Relaxed crystal structures

Ca10(PO4)6S (P-3), relaxed in r2SCAN:
{"group": "P-3", "cell": {"a": 9.455, "c": 6.817}, "sites": [["Ca", "2d", "1/3", "2/3", 0.0137], ["Ca", "2d", "1/3", "2/3", 0.521], ["Ca", "6g", -0.0105, 0.2467, 0.2453], ["P", "6g", 0.0285, 0.6294, 0.2528], ["O", "6g", 0.069, 0.7632, 0.4076], ["O", "6g", 0.1006, 0.7138, 0.0557], ["O", "6g", 0.1153, 0.5314, 0.301], ["O", "6g", 0.1579, 0.4832, 0.7564], ["S", "1a", 0, 0, 0]]}

Li6Ca14P6SI14 (P-3), relaxed in r2SCAN:
{"group": "P-3", "cell": {"a": 11.317, "c": 10.836}, "sites": [["S", "1a", 0, 0, 0], ["P", "6g", 0.1422, 0.4264, -0.0001], ["Ca", "2d", "1/3", "2/3", 0.1297], ["Ca", "6g", 0.4756, 0.0951, 0.1325], ["Ca", "6g", 0.1938, 0.2421, 0.1339], ["I", "2d", "1/3", "2/3", 0.6569], ["I", "6g", 0.4757, 0.0961, 0.657], ["I", "6g", 0.192, 0.2394, 0.6643], ["Li", "6g", 0.1405, 0.4171, 0.5025]]}

Rb6Ba14P6SI14 (P-3), relaxed in r2SCAN:
{"group": "P-3", "cell": {"a": 12.691, "c": 12.879}, "sites": [["S", "1a", 0, 0, 0], ["P", "6g", 0.1421, 0.4261, 0], ["Ba", "2d", "1/3", "2/3", 0.1269], ["Ba", "6g", 0.4756, 0.0955, 0.1294], ["Ba", "6g", 0.1932, 0.2414, 0.1299], ["I", "2d", "1/3", "2/3", 0.6767], ["I", "6g", 0.4788, 0.0962, 0.681], ["I", "6g", 0.1887, 0.2358, 0.6889], ["Rb", "6g", 0.139, 0.4162, 0.5002]]}

Cs20P6SI14 (P-3), relaxed in r2SCAN:
{"group": "P-3", "cell": {"a": 15.162, "c": 10.672}, "sites": [["S", "1a", 0, 0, 0], ["I", "6g", 0.1383, 0.4107, 0.0523], ["Cs", "2d", "1/3", "2/3", 0.2326], ["Cs", "6g", 0.5016, 0.1176, 0.1352], ["Cs", "6g", 0.1723, 0.1836, 0.1861], ["I", "2d", "1/3", "2/3", 0.6276], ["I", "6g", 0.4608, 0.0682, 0.6767], ["P", "6g", 0.1205, 0.1535, 0.5182], ["Cs", "6g", 0.1267, 0.3931, 0.4512]]}

Cs20P6TeCl14 (P-3), relaxed in r2SCAN:
{"group": "P-3", "cell": {"a": 13.53, "c": 11.28}, "sites": [["Te", "1a", 0, 0, 0], ["Cl", "6g", 0.1406, 0.4275, -0.0055], ["Cs", "2d", "1/3", "2/3", 0.1615], ["Cs", "6g", 0.4728, 0.093, 0.1566], ["Cs", "6g", 0.1845, 0.2357, 0.1958], ["Cl", "2d", "1/3", "2/3", 0.6841], ["Cl", "6g", 0.4914, 0.095, 0.6668], ["P", "6g", 0.1388, 0.1695, 0.5169], ["Cs", "6g", 0.1512, 0.435, 0.5089]]}

Cs26Al2P6Te7 (P-3), relaxed in r2SCAN:
{"group": "P-3", "cell": {"a": 14.231, "c": 11.136}, "sites": [["Te", "1a", 0, 0, 0], ["Al", "2d", "1/3", "2/3", 0.1368], ["P", "6g", 0.2046, 0.481, 0.1328], ["Cs", "6g", 0.5258, 0.1296, 0.1144], ["Cs", "6g", 0.2735, 0.2517, 0.0634], ["Cs", "2d", "1/3", "2/3", 0.5583], ["Cs", "6g", 0.502, 0.0964, 0.6511], ["Cs", "6g", 0.2544, 0.1757, 0.6643], ["Te", "6g", 0.1615, 0.3858, 0.6457]]}

Cs2Te (P-3m1), relaxed in r2SCAN:
{"group": "P-3m1", "cell": {"a": 5.883, "c": 5.53}, "sites": [["Te", "1a", 0, 0, 0], ["Cs", "2d", "1/3", "2/3", 0.296]]}

Cs26Al2P6Te7 (P-3), relaxed in SCAN:
{"group": "P-3", "cell": {"a": 14.182, "c": 11.094}, "sites": [["Te", "1a", 0, 0, 0], ["Al", "2d", "1/3", "2/3", 0.1369], ["P", "6g", 0.2049, 0.4807, 0.1329], ["Cs", "6g", 0.526, 0.1292, 0.1146], ["Cs", "6g", 0.2735, 0.2521, 0.0627], ["Cs", "2d", "1/3", "2/3", 0.5582], ["Cs", "6g", 0.5024, 0.0962, 0.6504], ["Cs", "6g", 0.2535, 0.1742, 0.6647], ["Te", "6g", 0.1615, 0.3853, 0.6457]]}

Na26Al2P6Te7 (P-3), relaxed in SCAN:
{"group": "P-3", "cell": {"a": 11.711, "c": 9.357}, "sites": [["Te", "1a", 0, 0, 0], ["Al", "2d", "1/3", "2/3", 0.118], ["P", "6g", 0.1662, 0.4519, 0.12], ["Na", "6g", 0.5026, 0.1155, 0.1118], ["Na", "6g", 0.2578, 0.2509, 0.088], ["Na", "2d", "1/3", "2/3", 0.6172], ["Na", "6g", 0.5037, 0.1185, 0.6566], ["Na", "6g", 0.2605, 0.209, 0.662], ["Te", "6g", 0.1428, 0.3896, 0.6318]]}

Cs24Al2Si2Sb6P6Te (P-3), relaxed in r2SCAN:
{"group": "P-3", "cell": {"a": 13.467, "c": 11.691}, "sites": [["Te", "1a", 0, 0, 0], ["Si", "2d", "1/3", "2/3", 0.1243], ["P", "6g", 0.2187, 0.4799, 0.1232], ["Cs", "6g", 0.5199, 0.1125, 0.1177], ["Cs", "6g", 0.2832, 0.2401, 0.0964], ["Al", "2d", "1/3", "2/3", 0.6264], ["Cs", "6g", 0.5278, 0.1057, 0.6313], ["Cs", "6g", 0.2711, 0.1903, 0.6552], ["Sb", "6g", 0.2026, 0.4392, 0.6275]]}

K24Al2Si2Sb6P6Te (P-3), relaxed in r2SCAN:
{"group": "P-3", "cell": {"a": 12.719, "c": 10.636}, "sites": [["Te", "1a", 0, 0, 0], ["Si", "2d", "1/3", "2/3", 0.1222], ["P", "6g", 0.1945, 0.4736, 0.1212], ["K", "6g", 0.5172, 0.1217, 0.119], ["K", "6g", 0.2748, 0.2513, 0.0964], ["Al", "2d", "1/3", "2/3", 0.6292], ["K", "6g", 0.5199, 0.1215, 0.6306], ["K", "6g", 0.2734, 0.2164, 0.6542], ["Sb", "6g", 0.1752, 0.4319, 0.6299]]}

Cs26B2P6Te7 (P-3), relaxed in r2SCAN:
{"group": "P-3", "cell": {"a": 14.012, "c": 10.94}, "sites": [["Te", "1a", 0, 0, 0], ["B", "2d", "1/3", "2/3", 0.1439], ["P", "6g", 0.2301, 0.5053, 0.1414], ["Cs", "6g", 0.5417, 0.1391, 0.1071], ["Cs", "6g", 0.2847, 0.2529, 0.041], ["Cs", "2d", "1/3", "2/3", 0.5427], ["Cs", "6g", 0.509, 0.0868, 0.6532], ["Cs", "6g", 0.2597, 0.1622, 0.6661], ["Te", "6g", 0.1695, 0.382, 0.6566]]}
